Relaxed structures: In0.9375Ga0.0625As/In0.25Al0.75As0.75Sb0.25 on AlAs0.375Sb0.625(001)

Each layer is strained to the substrate's lattice, and an alloy is one quasirandom cell.

Bulk In0.25Al0.75As0.75Sb0.25, strained in its (001) plane (12 Al, 12 As, 4 In and 4 Sb atoms), relaxed in r2SCAN+rVV10:
32
Lattice="8.4527 0 0 0 8.4527 0 0 0 11.5824" pbc="T T T"
Al 4.322 0.032 0.649
Al 8.351 0.037 0.695
Al 4.251 4.2 0.739
Al 8.427 4.204 0.774
Sb 2.15 0.008 2.125
As 6.294 0.011 2.124
As 2.134 4.219 2.096
As 6.318 4.214 2.106
Al 6.235 2.142 3.461
Al 6.239 6.306 3.471
Al 2.224 2.228 3.558
Al 2.219 6.225 3.571
Sb 8.425 2.063 4.928
As 4.262 2.246 4.942
As 4.263 6.199 4.983
Sb 8.422 6.382 4.988
In 4.301 0.019 6.379
Al 4.255 4.19 6.493
Al 8.331 0.03 6.564
In 8.448 4.189 6.665
Sb 2.057 0.085 8.015
As 6.372 0.104 8.027
As 2.259 4.124 8.019
As 6.206 4.125 8.014
Al 6.32 2.142 9.465
In 6.325 6.319 9.454
Al 2.141 2.207 9.566
In 2.133 6.25 9.562
As 4.264 2.138 10.892
As 8.421 2.163 10.884
As 4.267 6.322 11.057
As 8.417 6.311 11.051

A superlattice of the two layers (20 Al, 41 As, 1 Ga, 27 In and 7 Sb atoms), relaxed in r2SCAN:
96
Lattice="8.4527 0 0 0 8.4527 0 0 0 35.8246" pbc="T T T"
In 4.22 8.45 0.614
In 4.255 4.233 0.655
In 0.016 8.451 0.813
In 8.431 4.233 0.86
As 2.173 0.011 2.286
As 6.289 0.001 2.257
As 2.171 4.218 2.286
As 6.283 4.229 2.322
In 6.31 2.097 3.842
In 2.145 6.34 3.827
In 6.31 6.359 3.835
In 2.147 2.115 3.872
As 0.001 6.345 5.347
As 8.435 2.11 5.388
As 4.227 6.345 5.41
As 4.249 2.11 5.453
In 8.427 4.249 6.93
In 8.429 8.432 6.937
In 4.253 4.249 6.973
In 4.25 8.432 6.981
As 2.102 0 8.465
As 2.103 4.227 8.462
As 6.351 4.326 8.56
As 6.35 8.354 8.562
In 2.11 2.112 10.005
In 6.342 2.114 10.011
In 2.11 6.341 10.005
Ga 6.343 6.34 10.011
As 4.322 6.342 11.457
As 8.356 6.344 11.456
As 0.003 2.108 11.55
As 4.222 2.11 11.552
In 8.446 4.25 13.045
In 4.231 4.25 13.06
In 4.248 8.428 13.073
In 8.428 8.428 13.064
As 2.102 4.246 14.61
As 6.348 4.226 14.598
As 2.104 8.43 14.604
As 6.344 8.448 14.651
In 2.095 2.106 16.154
In 6.352 2.139 16.165
In 2.093 6.343 16.191
In 6.354 6.309 16.166
As 4.229 2.132 17.709
As 4.238 6.315 17.711
As 8.443 2.119 17.772
As 8.434 6.33 17.778
Al 4.316 8.445 18.97
Al 4.218 4.229 19.056
Al 8.449 4.228 19.113
Al 8.348 8.448 19.088
As 6.306 4.232 20.413
As 2.135 4.237 20.453
Sb 2.165 8.436 20.481
As 6.272 8.44 20.472
Al 6.226 2.147 21.775
Al 6.23 6.296 21.822
Al 2.23 2.224 21.887
Al 2.225 6.222 21.944
Sb 8.42 2.062 23.246
As 4.265 2.248 23.276
As 4.267 6.194 23.346
Sb 8.415 6.38 23.336
In 4.3 0.023 24.725
Al 4.256 4.183 24.84
Al 8.326 0.037 24.898
In 8.447 4.179 25.003
Sb 2.049 0.089 26.358
As 6.375 0.106 26.369
As 2.258 4.122 26.361
As 6.208 4.122 26.357
Al 6.321 2.142 27.805
In 6.327 6.319 27.798
Al 2.142 2.211 27.909
In 2.136 6.249 27.908
As 4.269 2.136 29.231
As 8.42 2.173 29.221
As 4.271 6.326 29.408
As 8.417 6.302 29.399
Al 4.322 0.041 30.586
Al 8.351 0.044 30.596
Al 4.264 4.194 30.665
Al 8.421 4.198 30.718
Sb 2.128 0.025 32.038
As 6.316 0.026 32.037
As 2.151 4.207 32.012
As 6.309 4.207 32.07
Al 6.247 2.116 33.429
Al 6.249 6.342 33.392
Al 2.221 2.229 33.496
Al 2.218 6.229 33.454
As 4.25 2.134 34.879
Sb 8.444 2.139 34.905
As 4.248 6.324 34.85
Sb 8.446 6.319 34.882
